Relaxed structures from a DFT study of these cases:
- an O vacancy with added NH near the interface of amorphous SiO2 on amorphous InGaZnO4 (model 2)
- an O vacancy near the interface of amorphous SiO2 on amorphous InGaZnO4 (model 2)

They can include metastable forms and reference structures, such as a clean host or a free molecule. Learned potentials proposed many of the starting structures, and made any amorphous part.

A periodic cell (Ga20HIn20NO149Si35Zn20, charge +2), relaxed in r2SCAN:
246
Lattice="11 0 0 0 11 0 0 0 26.7144" pbc="T T T"
In 8.347 5.735 0.03
In 0.01 9.075 0.09
Zn 9.005 1.193 0.204
O 6.975 1.449 0.151
O 3.544 9.077 0.19
O 7.224 3.94 0.533
Zn 10.711 3.554 0.607
O 6.712 6.903 0.751
Zn 5.878 0.15 0.917
O 6.813 9.482 0.936
Ga 2.57 10.559 1.117
O 9.741 10.611 1.056
Zn 2.663 7.605 1.257
O 9.781 7.919 1.385
Zn 2.327 2.595 1.676
O 3.942 6.255 1.677
O 4.247 0.101 1.814
O 9.518 2.439 1.772
O 1.461 9.231 1.839
O 1.002 4.117 2.02
O 9.074 5.369 2.057
O 1.644 0.884 2.2
Zn 10.718 6.578 2.343
In 8.477 9.259 2.317
Zn 10.567 0.811 2.432
In 7.872 3.45 2.575
In 5.712 6.679 2.576
O 1.509 6.894 2.921
O 3.488 3.318 2.969
In 2.817 5.257 3.168
O 6.596 2.02 3.398
O 7.461 7.662 3.472
Ga 4.579 10.29 3.464
O 6.741 5.086 3.618
O 8.954 10.882 3.574
Ga 1.651 8.642 3.655
O 3.571 8.771 3.681
In 0.047 3.712 3.821
Ga 8.488 6.004 3.804
O 6.369 10.197 3.835
Zn 4.797 2.406 3.997
O 0.137 1.702 4.197
Zn 1.928 0.919 4.295
O 9.104 4.08 4.389
O 4.434 6.263 4.393
O 10.098 6.689 4.388
O 3.872 0.619 4.548
Ga 7.331 0.705 4.489
O 0.893 10.076 4.627
O 1.553 4.709 5.047
Zn 10.095 0.17 5.123
Zn 6.865 8.674 5.148
Ga 5.721 5.148 5.297
Ga 3.716 7.692 5.431
O 1.837 7.87 5.532
O 4.559 3.651 5.569
O 8.658 1.377 5.682
Ga 2.759 3.681 6.086
O 6.619 6.771 6.096
O 4.925 9.036 6.055
O 6.224 1.014 6.242
O 2.262 1.877 6.171
In 0.149 6.454 6.213
O 8.22 9.616 6.152
In 8.991 3.343 6.424
O 6.996 4.265 6.412
Ga 0.957 9.467 6.446
In 4.4 0.062 6.538
O 10.94 0.084 6.868
O 3.958 6.64 7.012
O 9.465 5.374 7.122
Zn 7.901 0.409 7.337
Ga 0.798 1.641 7.321
Zn 6.144 2.731 7.281
Ga 7.678 5.849 7.34
O 10.837 3.153 7.426
N 10.838 8.31 7.428
O 2.498 10.109 7.448
Zn 5.543 7.694 7.503
Ga 9.038 8.831 7.599
O 2.819 4.087 7.869
H 2.132 10.86 7.976
O 8.006 2.306 8.129
O 1.077 6.046 8.21
Ga 2.956 5.939 8.363
O 8.098 7.443 8.414
O 4.429 0.536 8.601
Zn 3.354 2.499 8.84
Zn 0.066 4.502 8.827
O 8.371 10.146 8.806
O 1.674 1.393 8.948
O 5.364 3.034 9.012
O 7.163 5.221 9.064
O 5.466 8.653 9.072
Ga 0.624 7.866 9.18
In 3.676 9.613 9.319
O 2.577 7.758 9.529
Ga 8.593 2.678 9.828
O 4.128 5.711 9.818
Ga 8.694 6.156 9.822
Ga 5.64 4.637 9.931
O 9.996 1.507 10.061
O 0.501 9.603 10.056
Zn 9.819 10.571 10.067
O 9.46 4.369 10.178
O 10.313 7.068 10.227
In 7.103 8.918 10.277
In 5.265 1.313 10.485
Ga 0.734 1.925 10.455
O 1.029 3.77 10.74
O 3.619 2.575 10.805
O 7.348 2.107 11.097
O 3.506 10.586 11.128
Ga 3.678 7.027 11.16
O 7.868 7.087 11.196
O 6.1 10.568 11.264
O 8.736 9.715 11.545
Ga 2.711 3.893 11.632
O 5.89 4.694 11.75
In 1.558 10.076 11.766
Zn 10.535 4.576 11.928
O 5.266 7.818 11.895
O 0.911 1.077 12.056
O 2.952 5.642 12.242
In 9.644 7.917 12.262
O 2.68 8.229 12.274
In 7.558 0.32 12.501
Zn 6.95 3.357 12.67
O 10.803 6.253 12.762
In 6.676 6.372 12.784
In 4.367 9.568 12.836
Zn 1.456 7.013 13.209
O 0.296 8.991 13.318
O 2.581 3.359 13.385
O 6.124 1.834 13.456
O 8.108 4.709 13.49
O 10.356 3.444 13.612
O 8.98 0.735 13.823
O 8.177 7.526 13.831
O 2.418 10.446 13.808
In 0.947 2.046 13.879
O 5.659 10.472 14.151
In 3.442 5.007 14.277
O 5.261 6.151 14.398
Si 1.112 9.809 14.501
Si 9.18 4.087 14.576
Si 5.6 0.987 14.753
O 0.146 0.04 14.972
O 2.151 6.464 15.073
Si 9.499 10.98 15.126
O 4.131 1.474 15.237
O 8.916 9.498 15.285
O 8.296 3.023 15.418
Si 8.155 8.088 15.352
O 4.011 8.194 15.553
O 1.634 2.448 15.712
O 9.843 5.034 15.732
Si 5.282 7.184 15.686
O 6.581 8.102 15.762
O 1.419 8.875 15.769
O 6.595 1.16 16.028
Si 2.516 7.731 16.052
Si 3.149 2.364 16.152
O 3.869 3.935 16.156
O 9.18 0.781 16.479
Si 7.982 1.86 16.493
O 8.873 7.253 16.51
O 5.063 6.188 16.939
Si 9.383 5.837 17.078
Si 4.633 4.712 17.433
O 2.577 7.497 17.627
O 3.142 1.909 17.683
O 5.902 3.861 17.863
O 8.2 5.066 17.865
O 7.978 2.422 17.999
O 10.53 6.149 18.171
O 0.726 0.764 18.431
Si 7.39 3.83 18.512
O 3.613 4.814 18.65
Si 1.999 1.748 18.812
Si 2.568 7.909 19.198
O 1.388 3.172 19.269
O 9.835 9.769 19.293
O 2.983 9.445 19.463
Si 10.838 0.035 19.593
Si 10.84 6.542 19.724
O 1.109 7.533 19.751
O 2.87 1.065 19.998
O 3.626 7.028 20.02
O 7.375 3.874 20.119
Si 3.787 5.438 20.149
O 9.923 1.127 20.393
O 0.128 5.146 20.517
O 9.678 7.416 20.464
Si 2.543 10.581 20.544
Si 9.275 8.978 20.643
O 0.946 10.476 20.648
Si 1.255 3.984 20.664
O 5.259 5.24 20.704
O 2.658 4.716 21.041
O 7.685 9.037 21.019
Si 6.501 4.467 21.352
Si 9.39 0.583 21.833
O 0.975 2.866 21.801
O 7.768 0.537 21.947
O 9.81 9.968 21.88
O 3.174 10.45 22.001
O 7.362 5.509 22.21
O 5.88 3.281 22.257
Si 7.231 10.013 22.263
O 5.64 9.888 22.367
O 10.037 1.513 22.985
Si 4.38 10.628 23.035
Si 0.457 2.274 23.196
O 4.825 1.141 23.369
O 9.617 4.989 23.402
O 8.854 7.41 23.403
Si 8.262 5.891 23.491
Si 5.289 2.658 23.601
O 7.82 9.722 23.763
O 1.387 1.231 24.05
O 3.945 3.408 24.189
O 0.478 3.494 24.251
O 0.932 6.039 24.306
Si 8.874 8.676 24.41
O 3.888 9.962 24.422
Si 10.778 4.912 24.495
O 6.439 2.818 24.751
O 7.512 5.632 24.875
O 3.215 7.384 24.85
O 10.293 9.232 24.889
Si 2.046 6.408 25.418
Si 4.01 8.693 25.397
O 5.594 8.36 25.484
Si 1.203 1.293 25.666
Si 3.456 3.559 25.716
O 8.188 8.154 25.829
O 2.74 4.989 25.944
O 10.217 4.935 26.046
O 10.785 1.849 26.225
O 2.37 2.396 26.275
O 1.532 10.842 26.305
Si 6.345 2.905 26.363
O 1.294 7.189 26.627
Si 6.757 8.254 26.565
O 4.746 3.192 26.679

A periodic cell (Ga20HIn20NO149Si35Zn20, charge +1, net moment 1 μB), relaxed in r2SCAN:
246
Lattice="11 0 0 0 11 0 0 0 26.7144" pbc="T T T"
In 10.971 8.974 0.028
In 8.392 5.744 0.076
Zn 8.975 1.149 0.183
O 6.947 1.41 0.17
O 3.521 9.043 0.152
O 7.271 3.897 0.542
Zn 10.7 3.491 0.659
O 6.723 6.881 0.732
O 6.738 9.443 0.909
O 9.651 10.486 0.879
Zn 5.83 0.123 0.961
Ga 2.522 10.485 1.108
Zn 2.684 7.529 1.221
O 9.74 7.779 1.296
Zn 2.346 2.533 1.7
O 3.985 6.21 1.681
O 4.161 0.083 1.821
O 1.41 9.17 1.809
O 9.57 2.328 1.851
O 0.996 4.021 2.064
O 9.094 5.295 2.073
O 1.482 0.863 2.206
In 8.469 9.207 2.229
Zn 10.506 0.576 2.309
Zn 10.743 6.5 2.301
In 7.938 3.425 2.602
In 5.746 6.661 2.577
O 1.523 6.8 2.894
O 3.507 3.283 2.974
In 2.879 5.226 3.196
O 6.61 2.046 3.411
O 7.49 7.657 3.444
Ga 4.578 10.286 3.494
O 9.03 10.814 3.496
O 6.812 5.084 3.638
Ga 1.639 8.542 3.614
O 3.551 8.77 3.677
O 6.398 10.246 3.728
Ga 8.538 5.992 3.804
In 0.152 3.49 3.872
Zn 4.81 2.41 4.046
Zn 1.907 0.696 4.142
O 9.229 4.027 4.388
O 4.484 6.275 4.397
O 10.113 6.736 4.38
O 3.823 0.638 4.522
Ga 7.369 0.713 4.458
O 0.906 9.976 4.578
O 0.515 1.777 4.931
O 1.615 4.667 5.101
Zn 6.912 8.701 5.093
Zn 9.998 10.86 5.214
Ga 5.797 5.175 5.31
Ga 3.765 7.736 5.427
O 1.835 7.758 5.485
O 8.693 1.325 5.643
O 4.615 3.712 5.591
O 5.074 9.045 5.923
In 0.288 6.283 6.06
O 6.682 6.749 6.114
O 8.364 9.583 6.058
O 6.201 0.998 6.233
Ga 2.864 3.752 6.213
In 9.062 3.267 6.411
O 7.086 4.238 6.388
Ga 1.173 9.436 6.427
In 4.32 0.124 6.546
O 2.687 1.928 6.679
O 0.048 10.941 6.913
Ga 0.857 1.598 6.951
O 3.981 6.729 7.023
O 9.569 5.343 7.079
Zn 7.868 0.434 7.32
Zn 6.175 2.736 7.275
Ga 7.763 5.803 7.323
O 2.747 9.882 7.263
O 10.905 3.069 7.447
Zn 5.607 7.761 7.464
N 10.907 8.464 7.52
Ga 9.034 8.837 7.585
O 2.758 4.242 7.978
O 8.056 2.311 8.123
O 1.027 6.187 8.122
Ga 2.955 6.084 8.386
O 8.172 7.409 8.362
O 4.436 0.595 8.626
Zn 3.319 2.454 8.703
Zn 0.09 4.543 8.704
O 8.352 10.148 8.769
O 1.432 1.309 9.027
O 5.364 3.101 8.979
O 5.46 8.726 9.037
H 1.311 0.339 9.109
O 7.222 5.218 9.064
In 3.61 9.673 9.188
Ga 0.641 7.955 9.251
O 2.544 7.771 9.567
Ga 8.547 2.782 9.816
O 4.205 5.85 9.794
Ga 8.728 6.218 9.822
Ga 5.645 4.688 9.889
O 0.552 9.773 10.009
Zn 9.774 10.612 10.042
O 9.499 4.441 10.149
O 9.851 1.552 10.268
O 10.325 7.18 10.268
In 7.017 8.961 10.339
In 5.231 1.384 10.442
Ga 0.586 2.029 10.544
O 3.528 2.579 10.707
O 1.006 3.832 10.745
O 7.284 2.212 11.081
O 3.486 10.578 11.064
Ga 3.704 7.086 11.165
O 7.868 7.127 11.188
O 6.083 10.66 11.31
O 8.712 9.755 11.528
Ga 2.717 3.905 11.594
O 5.854 4.752 11.735
In 1.574 10.14 11.785
Zn 10.555 4.692 11.914
O 5.307 7.895 11.873
O 0.912 1.136 12.094
O 2.955 5.669 12.2
In 9.637 7.961 12.284
O 2.705 8.266 12.302
In 7.625 0.452 12.423
Zn 6.881 3.416 12.678
In 6.673 6.413 12.775
In 4.395 9.655 12.782
O 10.767 6.308 12.856
Zn 1.452 7.047 13.179
O 0.289 9.08 13.296
O 2.595 3.396 13.364
O 6.153 1.85 13.473
O 8.066 4.748 13.506
O 10.333 3.49 13.595
O 8.997 0.751 13.826
O 8.15 7.577 13.838
O 2.423 10.504 13.817
In 0.936 2.118 13.894
In 3.445 5.054 14.238
O 5.6 10.488 14.203
O 5.254 6.213 14.395
Si 1.117 9.859 14.5
Si 9.16 4.121 14.563
Si 5.596 1.008 14.757
O 0.154 0.078 15.009
Si 9.507 0.004 15.134
O 2.159 6.486 15.067
O 4.132 1.543 15.218
O 8.935 9.518 15.308
O 8.287 3.045 15.408
Si 8.147 8.122 15.362
O 4.003 8.232 15.593
O 1.632 2.523 15.721
O 9.823 5.046 15.738
Si 5.277 7.232 15.695
O 6.578 8.147 15.788
O 1.41 8.895 15.751
O 6.58 1.186 16.044
Si 2.504 7.751 16.045
Si 3.154 2.424 16.137
O 3.875 3.989 16.144
O 9.169 0.807 16.483
Si 7.973 1.886 16.486
O 8.859 7.269 16.516
O 5.077 6.226 16.947
Si 9.378 5.856 17.079
Si 4.639 4.749 17.424
O 2.539 7.501 17.625
O 3.154 1.947 17.664
O 5.905 3.894 17.857
O 8.208 5.095 17.9
O 7.978 2.45 17.995
O 10.545 6.162 18.155
O 0.741 0.772 18.402
Si 7.387 3.851 18.517
O 3.618 4.826 18.646
Si 2.01 1.761 18.786
Si 2.564 7.906 19.194
O 1.386 3.173 19.262
O 9.86 9.767 19.252
O 2.979 9.443 19.454
Si 10.848 0.044 19.56
Si 10.842 6.536 19.714
O 1.118 7.518 19.776
O 2.888 1.07 19.963
O 3.639 7.033 20.009
O 7.355 3.869 20.127
Si 3.781 5.441 20.147
O 9.919 1.128 20.352
O 9.673 7.415 20.433
O 0.108 5.134 20.506
Si 2.551 10.594 20.523
Si 9.279 8.98 20.596
O 0.953 10.503 20.629
Si 1.244 3.98 20.659
O 5.238 5.221 20.733
O 2.638 4.73 21.031
O 7.686 9.045 20.957
Si 6.476 4.431 21.37
Si 9.386 0.579 21.791
O 0.981 2.855 21.795
O 9.811 9.967 21.831
O 7.763 0.534 21.895
O 3.183 10.476 21.978
Si 7.232 10.007 22.214
O 5.859 3.229 22.257
O 7.327 5.451 22.257
O 5.642 9.867 22.319
O 10.036 1.496 22.95
Si 4.391 10.598 23.018
Si 0.456 2.247 23.185
O 4.864 1.09 23.403
O 9.597 4.956 23.428
O 8.794 7.38 23.364
Si 8.241 5.857 23.521
Si 5.3 2.618 23.622
O 7.836 9.722 23.704
O 1.375 1.201 24.048
O 3.944 3.35 24.201
O 0.468 3.456 24.246
O 0.916 5.988 24.295
Si 8.861 8.65 24.366
O 3.877 9.903 24.378
Si 10.763 4.865 24.514
O 6.45 2.803 24.767
O 3.19 7.341 24.811
O 10.315 9.131 24.806
O 7.53 5.624 24.927
Si 2.038 6.357 25.396
O 5.563 8.283 25.444
Si 3.987 8.645 25.369
Si 1.186 1.268 25.668
Si 3.459 3.518 25.729
O 8.156 8.191 25.789
O 2.742 4.949 25.93
O 10.232 4.875 26.072
O 10.763 1.822 26.219
O 2.368 2.357 26.285
O 1.513 10.817 26.298
Si 6.358 2.883 26.386
Si 6.726 8.224 26.53
O 1.294 7.129 26.61
O 4.755 3.175 26.689

A periodic cell (Ga20HIn20NO149Si35Zn20), relaxed in r2SCAN:
246
Lattice="11 0 0 0 11 0 0 0 26.7144" pbc="T T T"
In 0.013 9.052 0.033
In 8.431 5.818 0.076
O 3.543 9.056 0.139
Zn 9.056 1.182 0.245
O 7.029 1.475 0.168
O 7.273 3.977 0.519
Zn 10.776 3.53 0.556
O 6.735 6.937 0.728
O 6.832 9.514 0.89
Zn 5.943 0.208 1.022
O 9.77 10.561 0.993
Ga 2.574 10.514 1.092
Zn 2.68 7.562 1.213
O 9.742 7.821 1.243
O 3.992 6.252 1.638
Zn 2.418 2.52 1.704
O 4.255 0.059 1.784
O 9.603 2.45 1.805
O 1.454 9.171 1.786
O 1.09 4.065 1.94
O 1.659 0.839 2.142
O 9.118 5.341 2.066
Zn 10.737 6.589 2.298
In 8.515 9.242 2.256
Zn 10.613 0.702 2.436
In 7.907 3.457 2.562
In 5.739 6.688 2.57
O 3.616 3.327 2.895
O 1.517 6.823 2.914
In 2.878 5.225 3.115
O 6.63 2.005 3.33
O 7.496 7.667 3.434
Ga 4.584 10.28 3.461
In 0.027 3.572 3.643
O 6.782 5.09 3.607
Ga 1.657 8.596 3.608
O 8.958 10.815 3.554
O 3.566 8.762 3.665
O 6.388 10.215 3.737
Ga 8.518 6.003 3.803
Zn 4.849 2.401 4.008
O 0.19 1.645 4.21
Zn 1.937 0.835 4.279
O 10.092 6.805 4.338
Ga 7.374 0.691 4.434
O 9.178 4.098 4.375
O 4.462 6.27 4.37
O 3.875 0.643 4.486
O 0.943 10.021 4.581
O 1.579 4.588 4.969
Zn 10.103 0.15 5.136
Zn 6.922 8.713 5.099
Ga 5.763 5.173 5.302
Ga 3.752 7.734 5.415
O 1.811 7.797 5.481
O 8.637 1.381 5.644
O 4.597 3.675 5.555
In 0.363 6.21 5.869
O 5.056 9.036 5.929
Ga 2.81 3.639 6.101
O 6.7 6.763 6.066
O 6.178 0.998 6.213
O 8.257 9.61 6.199
O 2.388 1.842 6.279
In 9.047 3.271 6.41
O 7.068 4.245 6.378
Ga 1.11 9.488 6.425
In 4.322 0.088 6.511
O 0.061 0.104 6.825
O 9.581 5.36 6.969
O 4.056 6.68 6.971
Zn 6.174 2.721 7.25
O 2.723 9.877 7.221
Zn 7.847 0.388 7.312
Ga 7.782 5.841 7.28
Ga 0.902 1.589 7.408
Zn 5.63 7.776 7.449
O 10.88 3.113 7.484
Ga 8.974 8.841 7.686
O 1.192 6.211 7.827
N 10.91 8.746 7.826
O 2.821 4.125 7.87
O 8.035 2.251 8.146
Ga 3.011 5.978 8.276
H 10.966 9.675 8.256
O 8.182 7.365 8.398
Zn 0.003 4.736 8.522
O 4.406 0.598 8.592
Zn 3.299 2.502 8.863
O 8.237 10.105 8.907
O 5.371 3.068 8.965
O 7.149 5.221 8.979
O 5.357 8.69 9.042
O 1.636 1.392 9.091
In 3.513 9.683 9.146
Ga 0.572 7.62 9.246
O 2.463 7.726 9.613
O 4.155 5.789 9.765
O 10.492 6.198 9.778
Ga 8.535 2.553 9.88
Ga 5.622 4.655 9.87
Ga 8.634 5.955 9.887
O 9.936 1.375 10.139
Zn 9.586 10.503 10.287
In 5.275 1.359 10.378
In 6.896 8.887 10.383
Ga 0.644 1.922 10.532
O 9.068 4.185 10.573
O 10.95 9.026 10.64
O 3.669 2.628 10.832
O 0.975 3.715 10.908
O 3.26 10.497 11.018
O 7.253 1.972 11.131
Ga 3.664 7.053 11.137
O 8.013 7.111 11.186
O 5.864 10.591 11.348
Ga 2.682 3.858 11.675
O 5.956 4.747 11.684
O 8.447 9.727 11.724
O 5.327 7.84 11.832
In 1.439 9.977 11.814
Zn 10.483 4.644 11.889
O 0.829 1.009 12.121
O 2.979 5.632 12.22
In 9.647 8.06 12.337
O 2.731 8.211 12.364
In 7.355 0.316 12.644
Zn 6.993 3.379 12.574
O 10.778 6.362 12.653
In 4.324 9.668 12.73
In 6.732 6.383 12.764
Zn 1.422 7.034 13.228
O 2.596 3.384 13.457
O 0.313 8.986 13.493
O 6.126 1.972 13.576
O 8.038 4.712 13.587
O 10.329 3.476 13.653
O 2.427 10.482 13.838
O 8.911 0.702 13.876
In 0.919 2.093 13.88
O 8.182 7.53 13.878
O 5.626 10.566 14.133
In 3.456 5.084 14.249
O 5.269 6.233 14.381
Si 9.154 4.089 14.613
Si 1.149 9.873 14.595
Si 5.568 1.066 14.8
O 0.14 0.089 15.03
O 2.156 6.524 15.102
Si 9.492 10.981 15.164
O 4.088 1.508 15.271
O 8.976 9.473 15.346
Si 8.161 8.095 15.392
O 8.321 3.02 15.503
O 4.031 8.24 15.623
O 1.589 2.489 15.742
Si 5.299 7.234 15.689
O 9.833 5.056 15.754
O 6.586 8.169 15.788
O 1.482 8.976 15.89
O 6.551 1.176 16.096
Si 3.113 2.437 16.145
Si 2.535 7.774 16.092
O 3.863 3.993 16.153
O 9.139 0.744 16.537
Si 7.963 1.844 16.539
O 8.821 7.244 16.578
O 5.115 6.21 16.934
Si 9.385 5.837 17.105
Si 4.65 4.745 17.425
O 3.144 1.988 17.682
O 2.597 7.475 17.664
O 5.911 3.886 17.873
O 8.242 5.043 17.926
O 7.953 2.397 18.055
O 10.558 6.165 18.171
O 0.735 0.791 18.402
Si 7.391 3.821 18.539
O 3.638 4.854 18.653
Si 1.996 1.787 18.79
Si 2.583 7.917 19.221
O 1.369 3.2 19.26
O 9.856 9.781 19.252
O 3.001 9.457 19.467
Si 10.847 0.054 19.558
Si 10.854 6.557 19.724
O 1.121 7.552 19.778
O 2.873 1.093 19.967
O 7.372 3.874 20.146
O 3.634 7.043 20.064
Si 3.797 5.449 20.162
O 9.927 1.143 20.352
O 9.679 7.432 20.438
O 0.131 5.166 20.527
Si 2.553 10.614 20.524
Si 9.282 8.996 20.6
O 0.956 10.503 20.618
Si 1.252 3.996 20.664
O 5.258 5.237 20.737
O 2.659 4.718 21.036
O 7.689 9.06 20.956
Si 6.499 4.455 21.38
Si 9.389 0.598 21.791
O 0.976 2.862 21.783
O 9.815 9.985 21.832
O 7.766 0.552 21.882
O 3.187 10.509 21.977
Si 7.233 10.027 22.21
O 5.887 3.243 22.251
O 7.345 5.488 22.255
O 5.642 9.888 22.301
O 10.033 1.518 22.948
Si 4.399 10.621 23.015
Si 0.458 2.264 23.181
O 8.826 7.427 23.349
O 4.887 1.108 23.399
O 9.641 5.014 23.378
Si 8.277 5.9 23.508
Si 5.33 2.635 23.618
O 7.837 9.75 23.698
O 1.39 1.218 24.016
O 3.979 3.382 24.177
O 0.475 3.486 24.224
O 0.974 6.012 24.254
Si 8.88 8.692 24.362
O 3.884 9.916 24.363
Si 10.798 4.914 24.475
O 6.489 2.824 24.749
O 3.25 7.347 24.803
O 10.318 9.206 24.813
O 7.582 5.652 24.915
Si 2.079 6.379 25.38
O 5.606 8.353 25.44
Si 4.02 8.668 25.366
Si 1.232 1.266 25.644
Si 3.488 3.531 25.708
O 8.18 8.205 25.771
O 2.765 4.96 25.908
O 10.256 4.937 26.024
O 10.814 1.834 26.189
O 2.414 2.355 26.23
O 1.555 10.806 26.25
Si 6.401 2.926 26.369
Si 6.763 8.283 26.536
O 1.315 7.158 26.573
O 4.791 3.189 26.659

A periodic cell (Ga20HIn20NO149Si35Zn20), relaxed in r2SCAN:
246
Lattice="11 0 0 0 11 0 0 0 26.7144" pbc="T T T"
O 6.986 1.443 0.129
In 8.418 5.781 0.096
In 10.994 9.019 0.058
Zn 9.023 1.141 0.207
O 3.517 9.041 0.155
O 7.255 3.944 0.532
Zn 10.728 3.502 0.623
O 6.723 6.903 0.735
O 6.79 9.477 0.897
Zn 5.897 0.172 0.963
O 9.742 10.528 0.972
Ga 2.545 10.512 1.107
Zn 2.664 7.553 1.244
O 9.727 7.78 1.275
Zn 2.36 2.545 1.715
O 3.968 6.226 1.673
O 4.232 0.055 1.779
O 9.533 2.377 1.762
O 1.423 9.189 1.829
O 1.014 4.051 2.027
O 9.092 5.301 2.092
O 1.627 0.845 2.159
In 8.485 9.21 2.244
Zn 10.716 6.541 2.349
Zn 10.574 0.73 2.409
In 7.911 3.415 2.576
In 5.73 6.639 2.575
O 3.564 3.319 2.925
O 1.502 6.835 2.899
In 2.84 5.232 3.172
O 6.627 1.978 3.359
O 7.478 7.623 3.448
Ga 4.575 10.255 3.442
O 8.936 10.798 3.512
O 6.771 5.048 3.626
Ga 1.637 8.584 3.641
O 3.546 8.752 3.669
O 6.372 10.175 3.749
In 0.089 3.622 3.841
Ga 8.502 5.963 3.828
Zn 4.833 2.375 3.98
O 0.168 1.627 4.248
Zn 1.933 0.834 4.252
Ga 7.374 0.645 4.434
O 9.15 4.037 4.408
O 4.463 6.237 4.395
O 10.087 6.689 4.407
O 3.87 0.612 4.479
O 0.897 10.013 4.68
O 1.601 4.636 5.029
Zn 10.104 0.073 5.075
Zn 6.884 8.662 5.101
Ga 5.76 5.123 5.305
Ga 3.751 7.682 5.423
O 1.85 7.744 5.476
O 4.612 3.625 5.553
O 8.664 1.294 5.664
O 5.029 8.997 5.949
Ga 2.825 3.654 6.078
O 6.646 6.71 6.117
O 8.251 9.568 6.131
O 6.181 0.962 6.219
O 2.385 1.833 6.218
In 0.15 6.448 6.214
In 9.015 3.23 6.415
O 7.04 4.204 6.413
In 4.322 0.053 6.497
Ga 1.139 9.345 6.458
O 0.04 0.12 6.976
O 3.974 6.671 7.029
O 9.498 5.308 7.174
O 2.675 9.939 7.25
Zn 7.811 0.344 7.289
Zn 6.147 2.674 7.27
Ga 1.008 1.674 7.42
O 10.885 3.086 7.403
Ga 7.687 5.774 7.356
N 10.866 8.324 7.417
Zn 5.565 7.744 7.488
Ga 9.037 8.769 7.577
H 10.521 10.875 7.754
O 2.87 4.09 7.85
O 8.041 2.245 8.13
O 1.081 6.031 8.213
Ga 2.96 5.928 8.347
O 8.089 7.41 8.403
O 4.423 0.621 8.573
Zn 10.935 4.54 8.703
O 8.417 10.128 8.783
Zn 3.39 2.527 8.875
O 5.423 3.049 9.013
O 5.402 8.762 9.033
O 1.695 1.474 9.098
O 7.172 5.206 9.097
Ga 0.607 7.847 9.177
In 3.519 9.718 9.165
O 2.545 7.774 9.55
Ga 8.582 2.674 9.819
O 4.137 5.742 9.811
Ga 8.688 6.161 9.83
Ga 5.624 4.632 9.943
O 9.975 1.498 10.12
O 0.453 9.597 10.08
Zn 9.771 10.563 10.147
O 9.47 4.362 10.176
O 10.309 7.05 10.237
In 7.02 8.915 10.282
In 5.269 1.322 10.428
Ga 0.69 1.996 10.529
O 3.712 2.662 10.855
O 1.038 3.806 10.861
O 7.351 2.119 11.117
Ga 3.662 7.089 11.112
O 3.477 10.607 11.053
O 7.866 7.104 11.199
O 6.073 10.598 11.303
O 8.676 9.71 11.571
Ga 2.738 3.918 11.67
In 1.56 10.112 11.748
O 5.886 4.731 11.77
O 5.285 7.855 11.845
Zn 10.572 4.67 11.924
O 0.897 1.103 12.106
O 2.97 5.692 12.243
In 9.653 7.924 12.253
O 2.701 8.273 12.288
In 7.562 0.358 12.501
Zn 6.938 3.384 12.662
In 4.395 9.64 12.738
In 6.67 6.41 12.779
O 10.777 6.291 12.869
Zn 1.461 7.048 13.177
O 0.296 9.054 13.314
O 2.61 3.412 13.442
O 6.166 1.857 13.5
O 8.081 4.733 13.532
O 10.341 3.459 13.62
O 8.156 7.571 13.844
O 2.437 10.495 13.802
O 8.972 0.72 13.854
In 0.958 2.105 13.896
O 5.631 10.486 14.161
In 3.468 5.086 14.265
O 5.276 6.232 14.42
Si 1.134 9.856 14.488
Si 9.173 4.097 14.581
Si 5.609 0.996 14.764
O 0.165 0.074 14.999
O 2.174 6.51 15.088
Si 9.523 10.985 15.149
O 4.148 1.513 15.246
O 8.969 9.495 15.344
O 8.295 3.032 15.44
Si 8.168 8.106 15.368
O 4.029 8.249 15.628
O 1.639 2.474 15.745
Si 5.3 7.245 15.72
O 9.853 5.017 15.756
O 6.602 8.157 15.817
O 1.438 8.925 15.767
O 6.597 1.147 16.055
Si 3.166 2.413 16.143
Si 2.522 7.775 16.06
O 3.89 3.982 16.155
O 9.19 0.79 16.502
Si 7.984 1.86 16.501
O 8.867 7.237 16.519
O 5.095 6.224 16.963
Si 9.4 5.834 17.086
Si 4.653 4.745 17.432
O 2.55 7.516 17.64
O 3.179 1.957 17.68
O 5.918 3.892 17.871
O 8.238 5.067 17.911
O 7.972 2.421 18.014
O 10.562 6.162 18.165
O 0.758 0.781 18.409
Si 7.402 3.834 18.526
O 3.631 4.835 18.652
Si 2.026 1.773 18.791
Si 2.575 7.919 19.207
O 1.399 3.187 19.26
O 9.875 9.773 19.256
O 2.994 9.456 19.468
Si 10.862 0.052 19.564
Si 10.855 6.545 19.721
O 1.126 7.535 19.787
O 2.897 1.084 19.975
O 3.644 7.042 20.022
O 7.375 3.871 20.136
Si 3.798 5.45 20.152
O 9.929 1.136 20.35
O 9.682 7.423 20.436
O 0.13 5.147 20.515
Si 2.563 10.608 20.535
Si 9.291 8.989 20.602
O 0.965 10.512 20.636
Si 1.262 3.988 20.662
O 5.263 5.24 20.723
O 2.659 4.732 21.036
O 7.698 9.056 20.96
Si 6.492 4.444 21.372
Si 9.398 0.592 21.792
O 0.991 2.857 21.785
O 9.823 9.979 21.834
O 7.775 0.545 21.89
O 3.197 10.488 21.987
O 5.858 3.237 22.237
Si 7.243 10.019 22.219
O 7.337 5.462 22.266
O 5.652 9.882 22.32
O 10.044 1.514 22.945
Si 4.404 10.612 23.03
Si 0.469 2.259 23.184
O 4.88 1.105 23.403
O 9.621 4.984 23.408
O 8.808 7.403 23.36
Si 8.261 5.876 23.525
Si 5.308 2.638 23.614
O 7.849 9.738 23.705
O 1.393 1.211 24.027
O 3.953 3.374 24.179
O 0.483 3.479 24.228
O 0.938 6.008 24.282
Si 8.874 8.667 24.375
O 3.89 9.916 24.383
Si 10.781 4.89 24.503
O 6.469 2.841 24.74
O 3.212 7.352 24.803
O 10.317 9.161 24.828
O 7.564 5.64 24.934
Si 2.053 6.378 25.395
Si 3.996 8.657 25.379
O 5.577 8.313 25.451
Si 1.217 1.263 25.654
Si 3.467 3.529 25.714
O 8.161 8.194 25.783
O 2.752 4.962 25.916
O 10.243 4.9 26.054
O 10.796 1.825 26.19
O 2.389 2.362 26.249
O 1.544 10.804 26.264
Si 6.378 2.913 26.363
Si 6.739 8.247 26.539
O 1.302 7.155 26.596
O 4.771 3.183 26.658
